Relaxed structures from a DFT study of an O vacancy near the interface of amorphous HfO2 on amorphous In3GaZn2O8

They can include metastable forms and reference structures, such as a clean host or a free molecule. Learned potentials proposed many of the starting structures, and made any amorphous part.

A reaction's end (Ga10H2Hf40In30O159Zn20, charge +2), relaxed in r2SCAN:
261
Lattice="11 0 0 0 11 0 0 0 26.6804" pbc="T T T"
O 4.344 5.746 0.309
In 1.729 9.266 0.28
O 5.101 -0.001 0.494
Ga 0.831 4.096 0.746
O 3.486 8.269 0.707
O 10.492 5.396 0.883
In 9.624 1.836 0.958
Zn 5.077 1.869 1.083
O 0.405 7.789 1.123
O 7.005 5.295 1.406
Zn 6.899 7.383 1.413
O 7.406 9.672 1.474
O 8.847 7.346 1.56
In 9.605 9.39 1.792
O 0.577 2.622 1.908
O 0.691 10.223 1.9
In 1.869 0.966 2.002
O 1.936 5.066 1.974
In 4.864 9.512 1.963
In 3.658 6.505 2.101
Zn 7.215 0.403 2.336
In 8.881 5.263 2.327
O 3.572 2.161 2.411
Zn 5.933 4.112 2.446
Ga 0.734 6.466 2.411
O 9.225 0.406 2.475
O 6.43 2.264 2.501
O 5.386 7.607 2.744
O 9.139 3.198 2.755
O 3.123 10.412 2.914
Zn 3.024 3.803 3.284
O 2.12 7.353 3.285
O 4.601 5.016 3.448
O 5.767 10.699 3.559
O 10.499 5.918 3.655
In 1.529 9.257 3.698
Zn 4.233 0.862 3.827
O 10.251 9.078 3.883
Zn 7.753 2.438 3.961
In 10.981 3.382 3.983
O 0.682 1.267 4.249
O 7.878 5.609 4.227
In 9.934 0.118 4.506
In 5.756 6.567 4.652
In 9.225 7.366 4.666
O 1.843 3.944 4.772
O 7.989 0.674 4.934
O 7.268 8.08 4.881
In 6.626 9.925 5.337
O 3.473 1.334 5.481
O 9.765 3.624 5.64
O 7.026 3.085 5.662
O 3.817 6.892 5.659
Ga 8.068 4.639 5.846
O 1.841 9.314 5.752
In 1.517 1.143 6.222
In 2.574 5.259 6.207
O 4.732 9.692 6.342
O 6.295 5.494 6.356
O 10.638 0.027 6.506
Ga 3.339 8.451 6.503
O 9.891 7.909 6.553
Zn 5.471 3.577 6.826
Ga 4.234 0.398 6.883
In 7.608 1.425 6.936
Zn 0.301 9.157 6.952
O 7.449 10.351 7.224
O 5.545 1.556 7.409
O 8.795 5.287 7.447
O 3.795 4.196 7.466
O 0.996 5.485 7.497
In 10.539 3.944 7.672
O 2.72 0.291 7.906
O 0.819 2.226 7.925
Ga 9.138 7.02 7.934
O 9.032 2.3 8.105
Zn 6.365 6.036 8.165
O 2.814 8.057 8.232
In 10.28 0.561 8.546
O 6.316 4.067 8.796
O 7.526 7.523 8.756
O 0.458 9.745 8.84
Zn 1.466 6.685 8.978
In 7.008 9.634 9.097
Zn 2.13 1.888 9.326
O 10.388 6.981 9.296
Zn 5.381 1.28 9.392
In 4.294 4.437 9.493
In 2.604 9.738 9.493
O 4.956 10.344 9.612
O 7.233 1.2 9.776
In 7.963 3.317 9.796
O 9.98 4.208 9.817
O 5.263 6.4 9.843
O 9.018 10 9.756
O 3.97 2.428 9.902
Ga 10.491 8.76 10.215
O 2.663 5.597 10.255
O 10.393 1.191 10.506
O 2.312 0.394 10.731
O 1.331 7.996 10.656
Ga 9.768 5.859 10.799
In 6.998 7.005 10.99
O 1.622 2.902 11.2
In 3.784 7.113 11.176
O 6.63 9.039 11.195
In 8.517 0.536 11.263
O 7.966 5.195 11.269
O 9.129 7.601 11.333
Ga 5.118 10.061 11.539
In 10.566 3.011 11.591
O 3.525 9.084 11.624
Zn 0.733 0.361 11.791
O 8.457 2.653 11.848
In 3.523 1.865 11.917
O 10.792 9.659 12.026
In 2.044 4.723 12.103
O 4.051 3.974 12.21
O 10.888 5.21 12.171
O 5.398 0.817 12.3
O 5.44 6.623 12.616
In 1.359 8.335 12.724
Zn 7.954 4.138 13.011
O 10.786 1.448 13.13
In 9.155 8.767 13.056
O 8.085 10.675 13.095
O 2.564 6.555 13.181
Ga 5.007 4.968 13.363
O 2.603 0.968 13.58
O 5.195 9.73 13.687
O 10.727 7.498 13.847
O 1.243 3.893 13.974
Zn 5.873 7.924 14.027
Hf 6.351 0.273 14.132
O 6.345 3.953 14.112
O 7.748 7.898 14.207
Hf 0.028 5.591 14.327
Zn 3.366 10.342 14.305
O 9.221 4.629 14.409
Zn 9.729 0.678 14.642
O 2.207 8.775 14.627
Hf 1.128 1.988 14.651
H 5.067 1.694 15.061
O 4.311 5.364 15.082
Hf 3.095 7.065 15.349
O 7.996 0.731 15.38
O 0.399 10.892 15.364
H 7.489 2.467 15.493
O 10.369 2.421 15.63
Zn 8.473 6.871 15.572
O 4.898 7.965 15.725
O 1.523 5.897 15.82
Hf 5.705 4.272 16.113
O 10.08 5.99 16.237
O 5.87 10.783 16.161
O 2.304 2.119 16.27
O 7.408 2.926 16.349
O 7.043 5.704 16.309
O 3.11 10.598 16.272
Hf 9.373 3.956 16.415
Hf 1.301 9.753 16.686
Hf 4.267 1.067 16.914
O 4.352 3.217 17.142
O 7.68 7.996 17.115
Hf 5.821 8.954 17.208
O 2.478 7.833 17.273
Hf 7.8 0.883 17.39
O 10.804 8.297 17.4
O 0.161 4.113 17.557
O 9.499 10.709 17.647
Hf 0.714 6.431 17.658
Hf 2.05 3.272 17.86
O 8.647 4.707 18.156
O 5.951 1.317 18.316
O 9.189 2.11 18.252
Hf 7.165 6.131 18.29
O 5.871 4.643 18.43
Hf 9.089 8.844 18.386
O 5.378 7.446 18.496
O 4.503 9.972 18.486
O 7.246 10.091 18.537
O 1.278 10.706 18.478
O 3.357 1.829 18.712
O 2.21 5.157 18.703
O 0.895 2.182 19.13
Hf 10.495 0.611 19.247
Hf 5.194 3.01 19.397
Hf 10.066 3.719 19.435
Hf 3.62 8.194 19.416
O 10.715 5.888 19.48
O 8.397 7.233 19.522
O 1.524 7.741 19.75
O 10.02 9.555 20.028
Hf 5.899 10.719 20.066
Hf 2.492 0.704 20.159
O 6.808 2.679 20.44
Hf 1.557 5.782 20.626
O 3.666 6.597 20.636
O 4.552 1.088 20.744
O 9.821 1.992 20.698
O 8.678 4.569 20.652
O 2.727 9.742 20.745
O 5.077 9.069 20.903
O 0.633 0.227 21.029
O 4.312 3.799 21.056
O 0.447 4.039 21.059
Hf 9.331 6.367 21.167
Hf 0.714 9.097 21.219
O 7.341 10.718 21.388
O 2.302 1.995 21.733
O 0.133 7.013 21.872
Hf 7.535 3.562 22.021
Hf 0.291 2.182 22.122
O 8.076 7.641 22.098
O 6.417 5.267 22.314
Hf 4.395 5.552 22.255
O 2.267 5.669 22.52
Hf 4.172 2.193 22.65
Hf 3.913 9.171 22.632
Hf 8.234 9.564 22.661
O 1.98 8.598 22.833
O 10.251 9.415 22.801
O 8.84 5.339 23.047
O 4.187 0.08 23.108
O 6.227 2.398 23.203
O 8.97 2.625 23.256
O 4.83 7.409 23.263
O 4.052 4.069 23.6
O 0.611 0.704 23.731
O 0.477 3.291 23.83
Hf 7.262 6.63 23.801
Hf 1.356 6.891 23.834
O 7.282 8.689 24.242
O 8.646 10.945 24.227
O 3.244 1.882 24.564
Hf 9.749 4.222 24.554
Hf 7.555 1.713 24.656
Hf 10.523 10.266 24.709
O 3.779 9.226 24.846
O 6.147 0.223 24.895
O 10.933 5.932 24.888
O 5.758 5.796 24.965
O 2.823 6.313 25.018
O 0.6 8.518 25.244
Hf 4.142 0.154 25.267
Hf 1.192 1.908 25.285
O 8.036 3.536 25.44
O 8.416 6.29 25.455
Hf 3.864 4.309 25.589
Hf 4.496 7.393 25.602
Hf 7.277 9.922 26.083
O 10.866 0.573 26.213
O 10.594 3.122 26.191
O 9.287 9.171 26.21
O 5.293 3.149 26.35
O 2.169 3.531 26.286
Zn 6.752 4.684 26.287
Hf 10.03 7.131 26.354
O 2.404 0.329 26.504
O 6.072 8.281 26.53
O 7.953 0.982 26.603

A reaction's end (Ga10H2Hf40In30O159Zn20, charge +2), relaxed in r2SCAN:
261
Lattice="11 0 0 0 11 0 0 0 26.6804" pbc="T T T"
O 4.337 5.756 0.308
In 1.721 9.281 0.281
O 5.087 10.998 0.498
Ga 0.841 4.097 0.733
O 3.48 8.281 0.71
O 10.501 5.401 0.878
In 9.636 1.839 0.96
Zn 5.087 1.875 1.069
O 0.399 7.803 1.12
O 6.997 5.309 1.417
Zn 6.908 7.41 1.412
O 7.41 9.663 1.473
O 8.857 7.356 1.578
In 9.632 9.393 1.804
O 0.58 2.629 1.899
O 0.72 10.22 1.928
In 1.872 0.969 2.042
O 1.941 5.061 1.975
In 4.861 9.522 1.979
In 3.669 6.507 2.105
Zn 7.236 0.398 2.334
In 8.884 5.272 2.319
O 3.58 2.17 2.399
Ga 0.742 6.475 2.397
O 9.246 0.403 2.481
O 6.423 2.26 2.513
Zn 5.945 4.113 2.465
O 9.141 3.204 2.747
O 5.389 7.617 2.748
O 3.14 10.421 2.962
Zn 3.033 3.804 3.29
O 2.132 7.345 3.286
O 4.606 5.024 3.459
O 10.521 5.908 3.648
O 5.796 10.701 3.567
Zn 4.284 0.894 3.812
In 1.574 9.245 3.761
O 10.296 9.087 3.9
Zn 7.77 2.425 3.959
In 10.989 3.423 3.967
O 0.706 1.297 4.241
O 7.903 5.625 4.219
In 9.977 0.127 4.527
In 5.78 6.581 4.653
In 9.254 7.373 4.67
O 1.866 3.906 4.803
O 8.032 0.677 4.942
O 7.293 8.09 4.876
In 6.656 9.934 5.35
O 3.518 1.375 5.459
O 9.8 3.661 5.64
O 7.069 3.082 5.659
O 3.87 6.895 5.729
Ga 8.093 4.649 5.833
O 1.888 9.195 5.826
In 1.557 1.305 6.213
In 2.624 5.249 6.211
O 6.319 5.48 6.333
O 4.76 9.709 6.372
O 10.726 0.077 6.527
O 9.903 7.973 6.544
Ga 3.409 8.435 6.61
Zn 5.502 3.573 6.82
Ga 4.261 0.431 6.864
In 7.649 1.433 6.954
Zn 0.326 9.198 6.98
O 7.494 10.36 7.221
O 5.583 1.564 7.405
O 8.812 5.348 7.425
O 1.02 5.555 7.448
O 3.82 4.173 7.474
In 10.563 4.01 7.669
O 2.733 0.373 7.862
O 0.861 2.317 7.936
Ga 9.142 7.092 7.924
O 9.092 2.32 8.094
Zn 6.461 6.037 8.132
O 2.981 8.086 8.423
In 10.35 0.591 8.575
O 7.546 7.581 8.745
O 6.376 4.051 8.764
O 0.544 9.748 8.885
Zn 1.417 6.683 8.978
In 7.049 9.7 9.111
O 10.405 7.03 9.267
Zn 5.422 1.319 9.406
Zn 2.124 2.038 9.385
In 4.37 4.438 9.502
In 2.665 9.941 9.465
O 4.944 10.399 9.621
O 7.285 1.168 9.726
O 5.341 6.388 9.748
O 9.089 10.033 9.746
In 8.037 3.343 9.753
O 10.047 4.256 9.8
O 4.009 2.453 9.917
O 2.707 5.609 10.183
Ga 10.533 8.781 10.263
O 10.449 1.219 10.538
In 3.751 7.35 10.657
O 1.315 7.863 10.747
O 2.308 0.506 10.755
Ga 9.813 5.916 10.778
In 6.99 7.058 11.019
O 6.604 9.075 11.148
O 1.655 2.983 11.183
O 8.003 5.274 11.174
In 8.556 0.568 11.26
O 9.17 7.661 11.324
In 10.621 3.05 11.634
O 3.498 9.142 11.59
Ga 5.123 10.124 11.586
O 8.504 2.723 11.768
Zn 0.761 0.372 11.863
In 3.564 1.924 11.956
In 2.074 4.817 12.058
O 10.849 9.66 12.075
O 4.05 4.03 12.191
O 10.903 5.247 12.166
O 5.428 0.887 12.295
O 5.241 6.755 12.489
In 1.348 8.267 12.796
Zn 8.092 4.314 12.905
O 8.039 10.665 13.032
In 9.14 8.796 13.084
O 10.807 1.482 13.193
Ga 4.964 5.118 13.302
H 7.581 2.077 13.445
O 2.257 6.412 13.481
O 2.628 0.948 13.591
O 5.189 9.812 13.645
O 1.253 3.842 13.923
O 6.447 4.213 13.875
O 10.66 7.507 13.942
Zn 5.809 7.989 13.927
O 7.682 7.709 14.008
Hf 6.382 0.356 14.221
H 7.599 2.159 14.199
Zn 3.35 10.266 14.273
O 9.336 4.556 14.369
Hf 0.118 5.581 14.365
Zn 9.791 0.712 14.747
Hf 1.218 2.004 14.685
O 2.212 8.701 14.711
O 4.345 5.229 15.108
O 5.216 1.971 15.304
O 8.101 0.285 15.447
Zn 8.466 6.79 15.433
Hf 3.09 6.894 15.413
O 0.474 10.916 15.401
O 10.493 2.422 15.74
O 4.875 7.896 15.652
Hf 5.905 3.923 15.806
O 1.537 5.706 15.989
O 5.809 10.668 16.138
O 2.576 2.41 16.227
O 7.237 5.41 16.188
O 3.079 10.614 16.243
O 7.564 2.75 16.306
O 10.056 5.958 16.258
Hf 9.266 3.903 16.395
Hf 1.298 9.664 16.651
Hf 4.273 1.013 16.839
O 7.601 7.817 17.04
Hf 5.782 8.859 17.159
Hf 7.806 0.895 17.323
O 2.466 7.773 17.312
O 10.76 8.27 17.385
O 0.008 4.103 17.681
Hf 0.615 6.407 17.698
O 9.463 10.629 17.696
Hf 1.857 3.315 17.865
O 5.604 4.304 17.977
Hf 7.027 5.962 18.122
O 8.509 4.587 18.243
O 5.941 1.282 18.267
O 9.222 2.015 18.305
O 5.292 7.295 18.417
Hf 8.991 8.753 18.357
O 1.306 10.635 18.448
O 4.46 9.877 18.46
O 7.187 9.96 18.484
O 3.46 2.048 18.569
O 2.155 5.105 18.742
O 0.934 2.048 19.097
Hf 10.476 0.515 19.243
O 8.228 7.102 19.438
Hf 3.561 8.115 19.366
Hf 5.261 2.924 19.482
Hf 9.945 3.642 19.481
O 10.641 5.897 19.513
O 1.487 7.7 19.751
Hf 2.512 0.691 20.009
O 9.986 9.417 20.012
Hf 5.885 10.603 20.005
O 6.915 2.751 20.439
O 4.58 1.075 20.633
O 3.618 6.544 20.639
O 9.85 1.9 20.727
Hf 1.492 5.745 20.654
O 2.737 9.726 20.695
O 8.717 4.551 20.77
O 5.077 8.996 20.885
O 0.679 0.167 20.98
O 0.473 3.957 20.999
O 4.383 3.779 21.09
Hf 9.257 6.407 21.115
Hf 0.712 9.068 21.198
O 7.336 10.706 21.314
O 2.343 1.939 21.634
O 0.08 6.986 21.886
Hf 0.353 2.127 22.082
Hf 7.493 3.624 22.108
O 8.036 7.681 22.085
O 6.379 5.327 22.315
Hf 4.356 5.559 22.28
O 2.221 5.639 22.537
Hf 4.164 2.17 22.642
Hf 3.9 9.169 22.592
Hf 8.223 9.6 22.64
O 1.971 8.574 22.803
O 10.235 9.432 22.785
O 4.224 0.068 23.07
O 8.774 5.364 23.1
O 6.198 2.396 23.213
O 8.912 2.644 23.285
O 4.802 7.418 23.268
O 4.019 4.048 23.601
O 0.633 0.678 23.719
O 0.461 3.253 23.793
Hf 7.231 6.677 23.81
Hf 1.324 6.891 23.834
O 7.269 8.733 24.228
O 8.636 10.974 24.224
O 3.224 1.844 24.526
Hf 9.752 4.197 24.535
Hf 7.533 1.73 24.691
Hf 10.511 10.264 24.696
O 3.745 9.232 24.831
O 6.137 0.232 24.909
O 10.896 5.928 24.881
O 5.727 5.797 24.956
O 2.804 6.318 25.014
O 0.589 8.517 25.234
Hf 4.134 0.141 25.261
Hf 1.192 1.894 25.278
O 8.045 3.554 25.474
O 8.357 6.37 25.495
Hf 3.874 4.32 25.589
Hf 4.468 7.409 25.603
Hf 7.276 9.924 26.084
O 10.862 0.568 26.203
O 10.605 3.121 26.179
O 9.285 9.184 26.211
O 5.303 3.142 26.323
O 2.175 3.527 26.266
Zn 6.763 4.731 26.286
Hf 10.013 7.136 26.352
O 2.402 0.338 26.506
O 6.064 8.283 26.513
O 7.948 0.986 26.623

A reaction's end (Ga10H2Hf40In30O159Zn20, charge +2), relaxed in HSE06:
261
Lattice="11 0 0 0 11 0 0 0 26.6804" pbc="T T T"
O 4.328 5.782 0.329
In 1.717 9.253 0.282
O 5.06 0.024 0.538
O 3.473 8.288 0.729
Ga 0.828 4.081 0.758
O 10.506 5.399 0.912
In 9.644 1.823 0.962
Zn 5.059 1.893 1.087
O 0.408 7.788 1.13
O 7.012 5.316 1.43
Zn 6.905 7.409 1.432
O 7.443 9.658 1.473
O 8.861 7.356 1.584
In 9.621 9.399 1.803
O 0.589 2.597 1.914
O 0.705 10.21 1.926
In 1.889 0.945 1.951
O 1.932 5.058 1.989
In 4.842 9.517 1.967
In 3.657 6.521 2.112
Zn 7.211 0.416 2.255
In 8.885 5.272 2.33
O 3.548 2.165 2.405
Zn 5.927 4.13 2.444
Ga 0.73 6.461 2.408
O 9.233 0.412 2.49
O 6.414 2.277 2.522
O 9.153 3.213 2.76
O 5.373 7.626 2.772
O 3.114 10.414 2.947
Zn 3.008 3.811 3.278
O 2.119 7.346 3.286
O 4.592 5.032 3.456
O 5.783 10.703 3.542
O 10.496 5.936 3.66
In 1.552 9.241 3.728
Zn 4.251 0.879 3.79
Zn 7.764 2.407 3.948
O 10.272 9.094 3.905
In 10.973 3.394 3.976
O 7.891 5.63 4.227
O 0.637 1.314 4.296
In 9.949 0.118 4.522
In 5.764 6.568 4.65
In 9.232 7.379 4.658
O 1.837 3.928 4.792
O 7.272 8.077 4.905
O 8.015 0.658 4.953
In 6.636 9.928 5.307
O 3.468 1.379 5.432
O 9.771 3.653 5.636
O 7.054 3.07 5.655
O 3.844 6.87 5.735
Ga 8.068 4.638 5.82
O 1.861 9.189 5.796
In 1.516 1.281 6.208
In 2.598 5.229 6.209
O 6.292 5.467 6.328
O 4.729 9.727 6.308
O 10.691 0.037 6.535
O 9.879 7.923 6.548
Ga 3.396 8.444 6.541
Ga 4.242 0.444 6.806
Zn 5.48 3.573 6.803
In 7.613 1.417 6.93
Zn 0.297 9.166 6.953
O 7.415 10.355 7.211
O 5.555 1.56 7.386
O 8.766 5.309 7.433
O 0.963 5.488 7.414
O 3.807 4.185 7.477
In 10.502 3.951 7.645
O 2.725 0.405 7.825
O 0.816 2.283 7.928
Ga 9.088 7.053 7.909
O 9.051 2.266 8.092
Zn 6.436 5.987 8.143
O 3.005 8.147 8.37
In 10.312 0.542 8.559
O 7.498 7.549 8.734
O 6.353 4.021 8.787
O 0.537 9.713 8.879
Zn 1.256 6.5 8.998
In 7.032 9.665 9.085
O 10.313 6.989 9.287
Zn 5.394 1.282 9.371
Zn 2.091 2.049 9.371
In 2.651 10.002 9.383
In 4.361 4.395 9.505
O 4.894 10.384 9.622
O 7.253 1.148 9.733
O 9.077 9.983 9.724
In 8.012 3.295 9.756
O 10.014 4.207 9.789
O 5.297 6.351 9.791
O 3.988 2.423 9.917
O 2.665 5.526 10.11
Ga 10.525 8.736 10.246
In 3.611 7.382 10.328
O 10.407 1.162 10.52
O 1.311 7.741 10.67
O 2.291 0.477 10.753
Ga 9.745 5.861 10.796
In 6.968 7.04 11.015
O 6.593 9.075 11.09
In 8.516 0.515 11.23
O 1.622 2.956 11.164
O 7.968 5.219 11.157
O 9.128 7.612 11.367
O 3.499 9.035 11.539
In 10.585 2.987 11.597
Ga 5.097 10.066 11.568
Zn 0.727 0.327 11.837
O 8.475 2.653 11.784
In 3.521 1.898 11.923
In 2.013 4.799 12.003
O 10.935 9.563 12.03
O 4.037 4.026 12.177
O 10.854 5.164 12.159
O 5.426 0.877 12.302
O 5.656 6.706 12.657
In 1.565 8.22 12.688
Zn 8.032 4.223 12.885
O 8.09 10.617 13.004
H 5.789 3.238 13.105
In 9.302 8.725 13.115
O 10.856 1.471 13.161
Ga 4.575 5.394 13.249
O 2.786 6.424 13.233
O 2.689 1.004 13.609
O 5.235 9.785 13.638
O 6.244 3.86 13.685
O 10.893 7.405 13.792
O 1.268 3.906 13.915
Zn 5.975 7.999 14.038
Hf 6.464 0.278 14.13
O 7.864 7.968 14.284
O 9.129 4.628 14.4
Hf 0.006 5.515 14.373
Zn 3.416 10.348 14.376
O 2.305 8.73 14.606
Zn 9.829 0.747 14.746
Hf 1.234 2.025 14.68
H 5.155 1.884 15.069
O 4.379 5.34 15.089
O 8.116 0.405 15.387
Hf 3.134 7.044 15.442
O 0.52 10.969 15.409
O 10.474 2.495 15.635
Zn 8.366 6.782 15.63
O 4.921 8.013 15.695
Hf 5.831 3.992 15.794
O 1.508 5.88 15.846
O 5.847 10.874 16.135
O 2.491 2.367 16.25
O 10.028 5.936 16.232
O 7.45 2.786 16.276
O 3.113 10.702 16.306
Hf 9.23 3.864 16.429
O 6.962 5.488 16.351
Hf 1.343 9.761 16.734
Hf 4.312 1.173 16.953
O 7.625 7.933 17.127
Hf 5.81 8.981 17.222
Hf 7.78 0.928 17.305
O 4.755 3.293 17.252
O 2.457 7.868 17.269
O 10.773 8.298 17.383
O 0.098 4.13 17.605
Hf 0.628 6.418 17.648
O 9.474 10.717 17.683
Hf 1.949 3.327 17.911
O 9.215 2.128 18.206
O 8.602 4.692 18.185
O 5.96 1.287 18.361
Hf 7.09 6.078 18.362
O 5.299 7.469 18.444
Hf 9.038 8.842 18.374
O 4.49 9.991 18.504
O 7.217 10.065 18.503
O 1.278 10.71 18.492
O 3.36 1.939 18.701
O 2.168 5.18 18.705
O 0.877 2.159 19.136
O 5.905 4.853 19.223
Hf 10.464 0.602 19.257
Hf 10.014 3.719 19.445
Hf 5.252 3.03 19.474
O 10.677 5.911 19.497
O 8.342 7.223 19.53
Hf 3.626 8.207 19.451
O 1.518 7.761 19.769
O 10.016 9.53 20.011
Hf 2.486 0.729 20.134
Hf 5.898 10.745 20.053
O 6.823 2.511 20.532
Hf 1.527 5.814 20.641
O 4.511 1.069 20.744
O 9.804 1.986 20.695
O 8.662 4.553 20.699
O 3.63 6.588 20.651
O 2.706 9.768 20.763
O 5.049 9.071 20.899
O 0.621 0.231 21.017
O 0.445 4.035 21.037
O 4.303 3.723 21.156
Hf 9.302 6.367 21.167
Hf 0.703 9.109 21.217
O 7.333 10.656 21.383
O 2.285 1.974 21.74
O 0.113 7.012 21.881
Hf 7.503 3.534 22.043
Hf 0.289 2.186 22.104
O 8.058 7.63 22.124
Hf 4.386 5.525 22.246
O 6.404 5.242 22.394
O 2.254 5.663 22.53
Hf 3.899 9.173 22.632
Hf 4.156 2.184 22.676
Hf 8.214 9.547 22.684
O 1.966 8.592 22.834
O 10.228 9.422 22.808
O 4.205 0.07 23.135
O 8.844 5.348 23.069
O 6.203 2.388 23.268
O 8.92 2.627 23.287
O 4.795 7.402 23.27
O 4.035 4.075 23.64
O 0.587 0.707 23.729
O 0.438 3.281 23.828
Hf 7.265 6.605 23.818
Hf 1.353 6.89 23.835
O 7.278 8.664 24.275
O 8.623 10.927 24.263
O 3.217 1.855 24.58
Hf 9.725 4.232 24.572
Hf 7.541 1.714 24.689
Hf 10.52 10.265 24.707
O 6.143 0.213 24.949
O 10.936 5.934 24.905
O 3.759 9.226 24.855
O 5.757 5.828 25.007
O 2.816 6.324 25.04
Hf 4.134 0.142 25.282
Hf 1.174 1.919 25.269
O 0.599 8.523 25.252
O 8.033 3.525 25.481
O 8.429 6.257 25.479
Hf 3.843 4.349 25.61
Hf 4.491 7.41 25.605
Hf 7.298 9.902 26.085
O 10.861 0.579 26.21
O 10.59 3.127 26.209
O 9.305 9.16 26.221
O 2.156 3.532 26.285
Zn 6.752 4.696 26.308
O 5.27 3.2 26.394
Hf 10.035 7.128 26.367
O 2.386 0.305 26.518
O 7.95 0.976 26.647
O 6.046 8.314 26.566
